Relaxed structures from a DFT study of CH3C(CH2)NCCHN adsorbed on Al/Co-terminated CoAl(110)

They can include metastable forms and reference structures, such as a clean host or a free molecule. Learned potentials proposed many of the starting structures, and made any amorphous part.

A slab (Al32C5Co32H6N2), relaxed in rev-vdW-DF2 with the first 32 atoms held:
77
Lattice="9.8332 0 0 -3.2777 9.2708 0 0 0 22.5" pbc="T T F"
Al 0 0 6
Co 2.458 0 6
Al 4.917 0 6
Co 7.375 0 6
Co -0.819 2.318 6
Al 1.639 2.318 6
Co 4.097 2.318 6
Al 6.555 2.318 6
Al -1.639 4.635 6
Co 0.819 4.635 6
Al 3.278 4.635 6
Co 5.736 4.635 6
Co -2.458 6.953 6
Al 0 6.953 6
Co 2.458 6.953 6
Al 4.917 6.953 6
Co 0.819 1.159 8.007
Al 3.278 1.159 8.007
Co 5.736 1.159 8.007
Al 8.194 1.159 8.007
Al 0 3.477 8.007
Co 2.458 3.477 8.007
Al 4.917 3.477 8.007
Co 7.375 3.477 8.007
Co -0.819 5.794 8.007
Al 1.639 5.794 8.007
Co 4.097 5.794 8.007
Al 6.555 5.794 8.007
Al -1.639 8.112 8.007
Co 0.819 8.112 8.007
Al 3.278 8.112 8.007
Co 5.736 8.112 8.007
Co 2.455 0.023 10.025
Al 9.826 0.002 10.007
Al 1.623 2.331 10.03
Co 4.096 2.292 10.027
Al 6.546 2.32 10.031
Co 9.013 2.312 10.022
Al -1.633 4.642 9.979
Co 0.82 4.638 9.99
Al 3.281 4.633 9.974
Co 5.737 4.64 9.984
Al 0.004 6.946 10.001
Co -2.46 6.958 9.976
Co 2.453 6.951 10.012
Al 1.64 9.253 9.99
Co 7.382 0.003 10.076
Al 4.926 6.958 10.053
Co 2.481 3.578 11.916
Co 7.39 3.575 11.905
Co 4.069 5.706 11.926
Co -0.838 5.762 11.917
Co 0.742 1.104 12.012
Co 5.652 1.095 11.99
Al -1.562 8.044 12.016
Co 0.851 8.152 11.983
Al 0.029 3.485 12.118
Al 4.939 3.467 12.105
Al 6.535 5.815 12.105
Al 3.341 7.953 12.145
Co 5.887 8.144 12.072
Al 3.1 1.309 12.169
Al 8.117 1.313 12.165
Al 1.597 5.822 12.153
N 4.268 0.33 13.249
C 6.573 0.019 13.618
C -2.909 9.065 13.642
H 0.551 0.96 13.71
N 7.887 0.456 13.893
C 5.386 0.688 13.977
C 5.568 8.726 14.06
H -2.131 8.582 14.261
H 5.313 1.473 14.741
H 4.351 7.227 15.025
H 6.105 6.908 15.106
C 5.34 7.695 15.134
H 5.374 8.189 16.122

A slab (Al32C5Co32H6N2), relaxed in rev-vdW-DF2 with the first 32 atoms held:
77
Lattice="9.8332 0 0 -3.2777 9.2708 0 0 0 22.5" pbc="T T F"
Al 0 0 6
Co 2.458 0 6
Al 4.917 0 6
Co 7.375 0 6
Co -0.819 2.318 6
Al 1.639 2.318 6
Co 4.097 2.318 6
Al 6.555 2.318 6
Al -1.639 4.635 6
Co 0.819 4.635 6
Al 3.278 4.635 6
Co 5.736 4.635 6
Co -2.458 6.953 6
Al 0 6.953 6
Co 2.458 6.953 6
Al 4.917 6.953 6
Co 0.819 1.159 8.007
Al 3.278 1.159 8.007
Co 5.736 1.159 8.007
Al 8.194 1.159 8.007
Al 0 3.477 8.007
Co 2.458 3.477 8.007
Al 4.917 3.477 8.007
Co 7.375 3.477 8.007
Co -0.819 5.794 8.007
Al 1.639 5.794 8.007
Co 4.097 5.794 8.007
Al 6.555 5.794 8.007
Al -1.639 8.112 8.007
Co 0.819 8.112 8.007
Al 3.278 8.112 8.007
Co 5.736 8.112 8.007
Al 9.828 0.001 9.994
Al 1.645 2.326 10.003
Co 4.104 2.317 9.987
Al 6.548 2.312 10.021
Co 8.996 2.326 10.032
Al -1.625 4.643 10.001
Co 0.816 4.639 9.999
Al 3.275 4.63 9.974
Co 5.755 4.635 10.034
Al 0.006 6.956 10.013
Co 2.449 6.952 10
Al 4.903 6.969 10.042
Co -0.817 9.268 9.988
Al 1.633 9.261 9.998
Co 4.107 9.27 10.025
Co 7.37 6.947 10.056
Co 0.888 1.114 11.867
Co 5.689 1.123 11.909
Co 2.498 3.511 11.912
Co 3.979 5.742 11.908
Co 0.809 8.125 11.945
Co 7.364 3.559 11.982
Co -0.836 5.707 12.009
Co 5.74 8.253 12.034
Al 3.284 1.182 12.132
Al 0.124 3.445 12.146
Al 4.909 3.462 12.126
Al 6.352 5.864 12.113
Al -1.61 8.102 12.094
Al 3.259 8.096 12.126
Al 8.141 1.196 12.171
Al 1.58 5.793 12.175
N 8.606 2.69 13.304
C 8.064 4.989 13.525
H 5.592 8.1 13.74
N 7.128 5.992 13.881
C 6.726 8.305 13.933
C 7.859 3.641 13.959
C -2.442 7.163 14.471
H -2.983 9.242 14.484
H 7.141 3.378 14.746
H -0.399 6.968 15.048
C -1.362 7.266 15.5
H -1.27 8.287 15.89
H -1.561 6.573 16.332

A slab (Al32C5Co32H6N2), relaxed in rev-vdW-DF2 with the first 32 atoms held:
77
Lattice="9.8332 0 0 -3.2777 9.2708 0 0 0 22.5" pbc="T T F"
Al 0 0 6
Co 2.458 0 6
Al 4.917 0 6
Co 7.375 0 6
Co -0.819 2.318 6
Al 1.639 2.318 6
Co 4.097 2.318 6
Al 6.555 2.318 6
Al -1.639 4.635 6
Co 0.819 4.635 6
Al 3.278 4.635 6
Co 5.736 4.635 6
Co -2.458 6.953 6
Al 0 6.953 6
Co 2.458 6.953 6
Al 4.917 6.953 6
Co 0.819 1.159 8.007
Al 3.278 1.159 8.007
Co 5.736 1.159 8.007
Al 8.194 1.159 8.007
Al 0 3.477 8.007
Co 2.458 3.477 8.007
Al 4.917 3.477 8.007
Co 7.375 3.477 8.007
Co -0.819 5.794 8.007
Al 1.639 5.794 8.007
Co 4.097 5.794 8.007
Al 6.555 5.794 8.007
Al -1.639 8.112 8.007
Co 0.819 8.112 8.007
Al 3.278 8.112 8.007
Co 5.736 8.112 8.007
Al 9.828 0.001 9.995
Al 1.645 2.326 10.002
Co 4.104 2.316 9.987
Al 6.549 2.312 10.021
Co 8.996 2.326 10.032
Al -1.625 4.643 10.001
Co 0.816 4.639 9.999
Al 3.275 4.63 9.974
Co 5.755 4.634 10.034
Al 0.006 6.956 10.013
Co 2.449 6.952 10
Al 4.903 6.969 10.042
Co -0.817 9.267 9.988
Al 1.633 9.261 9.998
Co 4.108 9.269 10.024
Co 7.37 6.948 10.056
Co 0.889 1.114 11.867
Co 5.69 1.122 11.909
Co 2.498 3.51 11.912
Co 3.979 5.741 11.908
Co 0.81 8.124 11.945
Co 7.364 3.557 11.981
Co -0.836 5.706 12.01
Co 5.741 8.252 12.034
Al 3.285 1.181 12.133
Al 0.124 3.444 12.147
Al 4.909 3.462 12.127
Al 6.352 5.863 12.112
Al -1.609 8.102 12.096
Al 3.259 8.095 12.126
Al 8.142 1.194 12.17
Al 1.581 5.793 12.176
N 8.606 2.688 13.304
C 8.062 4.986 13.524
H 5.592 8.1 13.739
N 7.127 5.989 13.879
C 6.726 8.302 13.934
C 7.858 3.639 13.958
C -2.443 7.16 14.471
H -2.983 9.239 14.485
H 7.141 3.376 14.746
H -0.409 6.92 15.061
C -1.365 7.259 15.501
H -1.244 8.286 15.865
H -1.586 6.596 16.352
